Relaxed structures: Cmcm TiSi2(001) on Fm-3m Na2Se(111)

6 cells of TiSi2(001) on 7 of Na2Se(111), with [3-10] along [1-21]; the film is strained by +0.2% and −3.8% in the plane and +1.0% along its normal. The learned potential PET-MAD placed the film on the substrate, for up to three pairs of terminations. DFT then relaxed up to 6 Å on each side of the interface, with the rest of the substrate held and the rest of the film rigid, and the same atoms of each slab alone.

The interface (70 Na, 35 Se, 84 Si and 42 Ti atoms), relaxed in r2SCAN+rVV10:
231
Lattice="0 8.2494 0 -16.6697 -4.1247 0 0 0 44.8" pbc="T T F"
Na -14.284 -2.748 6.972
Na -16.665 1.377 6.972
Na -11.903 1.377 6.972
Na -7.14 1.377 6.972
Na -2.377 1.377 6.972
Na -9.521 5.501 6.972
Na -4.758 5.501 6.972
Se -16.663 -1.374 7.844
Se -11.9 -1.374 7.844
Se -7.138 -1.374 7.844
Se -14.282 2.751 7.844
Se -9.519 2.751 7.844
Se -4.756 2.751 7.844
Se -2.375 6.876 7.844
Na -16.66 -4.118 8.866
Na -14.278 0.006 8.866
Na -9.516 0.006 8.866
Na -4.753 0.006 8.866
Na -11.897 4.131 8.866
Na -7.134 4.131 8.866
Na -2.372 4.131 8.866
Na -11.912 -1.378 10.792
Na -7.149 -1.378 10.792
Na -14.294 2.747 10.792
Na -9.531 2.747 10.792
Na -4.768 2.747 10.792
Na -0.005 2.747 10.792
Na -2.387 6.872 10.792
Se -14.288 0 11.767
Se -9.525 0 11.767
Se -4.763 0 11.767
Se 0 0 11.767
Se -11.907 4.125 11.767
Se -7.144 4.125 11.767
Se -2.381 4.125 11.767
Na -14.288 -2.75 12.739
Na -11.907 1.375 12.739
Na -7.144 1.375 12.739
Na -2.381 1.375 12.739
Na -9.525 5.5 12.739
Na -4.763 5.5 12.739
Na 0 5.5 12.739
Na -14.288 0 14.684
Na -9.525 0 14.684
Na -4.763 0 14.684
Na 0 0 14.684
Na -11.907 4.125 14.684
Na -7.144 4.125 14.684
Na -2.381 4.125 14.684
Se -14.288 -2.75 15.656
Se -11.907 1.375 15.656
Se -7.144 1.375 15.656
Se -2.381 1.375 15.656
Se -9.525 5.5 15.656
Se -4.763 5.5 15.656
Se 0 5.5 15.656
Na -11.907 -1.375 16.628
Na -7.144 -1.375 16.628
Na -14.288 2.75 16.628
Na -9.525 2.75 16.628
Na -4.763 2.75 16.628
Na 0 2.75 16.628
Na -2.381 6.875 16.628
Na -14.288 -2.75 18.572
Na -11.907 1.375 18.572
Na -7.144 1.375 18.572
Na -2.381 1.375 18.572
Na -9.525 5.5 18.572
Na -4.763 5.5 18.572
Na 0 5.5 18.572
Se -11.907 -1.375 19.545
Se -7.144 -1.375 19.545
Se -14.288 2.75 19.545
Se -9.525 2.75 19.545
Se -4.763 2.75 19.545
Se 0 2.75 19.545
Se -2.381 6.875 19.545
Na -2.379 4.142 20.445
Na -14.276 -0.002 20.466
Na -9.533 0.002 20.541
Na -4.769 0.009 20.461
Na -16.659 4.11 20.501
Na -11.915 4.139 20.531
Na -7.158 4.123 20.469
Na -7.18 -1.339 22.42
Na -14.266 2.757 22.429
Na -11.886 -1.365 22.486
Na -9.583 2.733 22.481
Na -0.044 2.739 22.484
Na -4.708 2.82 22.472
Na -2.387 6.88 22.487
Se -14.299 0.002 23.284
Se -4.738 0.079 23.279
Se -7.123 4.148 23.294
Se -0.009 8.204 23.386
Se -9.507 -0.012 23.539
Se -11.973 4.152 23.46
Se -2.418 4.23 23.965
Na -14.395 -2.654 24.208
Na -16.556 1.343 24.23
Na -7.054 1.463 24.182
Na -4.91 5.681 24.222
Na -9.456 5.381 24.346
Na -2.371 1.225 24.403
Na -12.025 1.378 24.433
Ti -2.377 4.719 26.803
Si -2.223 7.356 26.925
Si -16.041 -2.894 26.964
Si -13.325 -0.903 26.957
Si -16.392 0.105 27.04
Si -5.355 0.063 27.048
Si -10.533 1.23 27.03
Si -7.782 3.228 26.973
Si -5.052 5.306 27.017
Ti -10.685 -1.399 27.137
Si -2.593 2.126 27.126
Si -13.675 2.162 27.087
Ti -5.17 2.686 27.139
Ti -16.246 2.76 27.119
Si -10.837 4.215 27.087
Ti -13.432 4.756 27.139
Si -8.091 6.238 27.087
Ti -7.954 0.614 27.153
Si -1.158 3.267 28.744
Si -6.7 -0.906 28.82
Ti -1.263 0.656 28.835
Si -3.948 1.147 28.823
Si -15.051 1.188 28.811
Si -12.243 3.223 28.807
Si -4.052 4.182 28.818
Si -9.481 5.301 28.834
Si -1.364 6.189 28.787
Ti -4.043 6.837 28.842
Si -12.439 -1.996 28.866
Ti -15.155 -1.378 28.861
Si -9.682 0.065 28.885
Ti -12.393 0.656 28.86
Si -6.9 2.11 28.87
Ti -9.596 2.727 28.892
Si -15.214 4.209 28.86
Ti -6.83 4.765 28.873
Si -16.418 0.118 30.639
Si -5.299 0.108 30.65
Si -13.632 2.18 30.644
Si -2.508 2.175 30.631
Ti -16.264 2.697 30.648
Si -5.076 5.373 30.647
Si -2.304 7.428 30.635
Si -16.216 -2.854 30.656
Si -8.072 -1.951 30.653
Ti -10.697 -1.431 30.68
Si -13.432 -0.799 30.663
Ti -7.917 0.626 30.675
Si -10.664 1.264 30.671
Ti -5.129 2.693 30.655
Si -7.873 3.321 30.671
Si -10.856 4.24 30.653
Ti -13.471 4.756 30.669
Ti -2.357 4.754 30.674
Si -12.436 -2.007 32.457
Ti -15.185 -1.387 32.458
Si -6.69 -0.88 32.457
Si -9.658 0.056 32.457
Ti -12.407 0.675 32.458
Ti -1.294 0.675 32.458
Si -15.025 1.182 32.457
Si -3.912 1.182 32.457
Si -6.88 2.118 32.457
Ti -9.629 2.738 32.458
Si -12.247 3.245 32.457
Si -1.134 3.245 32.457
Si -15.214 4.18 32.457
Si -4.101 4.18 32.457
Ti -6.851 4.8 32.458
Si -9.469 5.307 32.457
Si -1.323 6.243 32.457
Ti -4.072 6.862 32.458
Si -16.223 -2.858 34.227
Si -8.073 -1.94 34.227
Ti -10.683 -1.441 34.213
Si -13.445 -0.795 34.227
Si -16.407 0.122 34.227
Si -5.294 0.122 34.227
Ti -7.904 0.622 34.213
Si -10.667 1.267 34.227
Si -13.629 2.185 34.227
Si -2.516 2.185 34.227
Ti -16.239 2.684 34.213
Ti -5.126 2.684 34.213
Si -7.888 3.329 34.227
Si -10.851 4.247 34.227
Ti -13.461 4.746 34.213
Ti -2.348 4.746 34.213
Si -5.11 5.392 34.227
Si -2.332 7.454 34.227
Si -12.445 -1.999 36.014
Ti -15.164 -1.395 36.006
Si -9.666 0.064 36.014
Ti -12.386 0.667 36.006
Ti -1.273 0.667 36.006
Si -6.888 2.126 36.014
Ti -9.608 2.729 36.006
Si -15.223 4.188 36.014
Si -4.11 4.188 36.014
Ti -6.829 4.792 36.006
Si -1.332 6.251 36.014
Ti -4.051 6.854 36.006
Si -6.696 -0.886 36.053
Si -15.031 1.177 36.053
Si -3.918 1.177 36.053
Si -12.253 3.239 36.053
Si -1.14 3.239 36.053
Si -9.475 5.301 36.053
Ti -10.688 -1.427 37.747
Ti -7.91 0.635 37.747
Ti -16.245 2.697 37.747
Ti -5.132 2.697 37.747
Ti -13.466 4.76 37.747
Ti -2.353 4.76 37.747
Si -8.073 -1.993 37.794
Si -16.408 0.069 37.794
Si -5.295 0.069 37.794
Si -13.629 2.131 37.794
Si -2.516 2.131 37.794
Si -10.851 4.194 37.794
Si -16.074 -2.937 37.923
Si -13.296 -0.874 37.923
Si -10.518 1.188 37.923
Si -7.74 3.25 37.923
Si -4.961 5.312 37.923
Si -2.183 7.375 37.923

The strained slab of Cmcm TiSi2(001) alone (84 Si and 42 Ti atoms), relaxed in r2SCAN+rVV10:
126
Lattice="0 8.2494 0 -16.6697 -4.1247 0 0 0 24" pbc="T T F"
Si -16.107 -2.919 6.509
Si -13.329 -0.857 6.509
Si -10.55 1.206 6.509
Si -7.772 3.268 6.509
Si -4.994 5.331 6.509
Si -2.216 7.393 6.509
Si -8.112 -1.982 6.605
Si -16.447 0.081 6.605
Si -5.334 0.081 6.604
Si -13.669 2.143 6.605
Si -2.556 2.143 6.605
Si -10.891 4.205 6.605
Ti -10.708 -1.41 6.667
Ti -7.93 0.652 6.667
Ti -16.265 2.715 6.667
Ti -5.151 2.715 6.667
Ti -13.486 4.777 6.667
Ti -2.373 4.777 6.668
Si -6.713 -0.886 8.346
Si -15.048 1.176 8.346
Si -3.934 1.176 8.346
Si -12.269 3.238 8.346
Si -1.156 3.239 8.346
Si -9.491 5.301 8.346
Si -12.461 -1.984 8.399
Ti -15.167 -1.392 8.406
Si -9.682 0.078 8.399
Ti -12.389 0.67 8.406
Ti -1.276 0.67 8.406
Si -6.904 2.14 8.399
Ti -9.61 2.732 8.406
Si -15.239 4.203 8.399
Si -4.126 4.203 8.399
Ti -6.832 4.795 8.406
Si -1.348 6.265 8.399
Ti -4.054 6.857 8.406
Si -16.219 -2.851 10.206
Si -8.084 -1.938 10.186
Ti -10.705 -1.419 10.208
Si -13.441 -0.789 10.206
Si -16.419 0.125 10.186
Si -5.306 0.125 10.186
Ti -7.927 0.643 10.208
Si -10.663 1.274 10.206
Si -13.641 2.187 10.186
Si -2.527 2.187 10.186
Ti -16.262 2.705 10.208
Ti -5.149 2.705 10.208
Si -7.884 3.336 10.206
Si -10.862 4.25 10.186
Ti -13.484 4.768 10.208
Ti -2.37 4.768 10.208
Si -5.106 5.398 10.206
Si -2.328 7.461 10.206
Si -12.446 -1.994 12.003
Ti -15.195 -1.374 12.003
Si -6.7 -0.867 12.002
Si -9.668 0.069 12.003
Ti -12.417 0.688 12.003
Ti -1.304 0.688 12.003
Si -15.035 1.195 12.002
Si -3.922 1.195 12.002
Si -6.89 2.131 12.003
Ti -9.639 2.751 12.003
Si -12.257 3.257 12.002
Si -1.144 3.257 12.002
Si -15.225 4.193 12.003
Si -4.111 4.193 12.003
Ti -6.861 4.813 12.003
Si -9.479 5.32 12.002
Si -1.333 6.255 12.003
Ti -4.082 6.875 12.003
Si -16.233 -2.845 13.773
Si -8.083 -1.927 13.773
Ti -10.693 -1.428 13.759
Si -13.455 -0.782 13.773
Si -16.418 0.135 13.773
Si -5.304 0.135 13.773
Ti -7.915 0.635 13.759
Si -10.677 1.28 13.773
Si -13.639 2.198 13.773
Si -2.526 2.198 13.773
Ti -16.249 2.697 13.759
Ti -5.136 2.697 13.759
Si -7.899 3.342 13.773
Si -10.861 4.26 13.773
Ti -13.471 4.759 13.759
Ti -2.358 4.759 13.759
Si -5.12 5.405 13.773
Si -2.342 7.467 13.773
Si -12.455 -1.986 15.559
Ti -15.174 -1.382 15.552
Si -6.707 -0.873 15.599
Si -9.676 0.077 15.559
Ti -12.396 0.68 15.552
Ti -1.283 0.68 15.552
Si -15.041 1.189 15.599
Si -3.928 1.189 15.599
Si -6.898 2.139 15.559
Ti -9.618 2.742 15.552
Si -12.263 3.252 15.599
Si -1.15 3.252 15.599
Si -15.233 4.201 15.559
Si -4.12 4.201 15.559
Ti -6.839 4.804 15.552
Si -9.485 5.314 15.599
Si -1.342 6.264 15.559
Ti -4.061 6.867 15.552
Si -8.083 -1.98 17.339
Ti -10.698 -1.414 17.293
Si -16.418 0.082 17.339
Si -5.305 0.082 17.339
Ti -7.92 0.648 17.293
Si -13.639 2.144 17.339
Si -2.526 2.144 17.339
Ti -16.255 2.71 17.293
Ti -5.142 2.71 17.293
Si -10.861 4.207 17.339
Ti -13.477 4.773 17.293
Ti -2.364 4.773 17.293
Si -16.084 -2.924 17.469
Si -13.306 -0.862 17.469
Si -10.528 1.201 17.469
Si -7.75 3.263 17.469
Si -4.971 5.325 17.469
Si -2.193 7.388 17.469
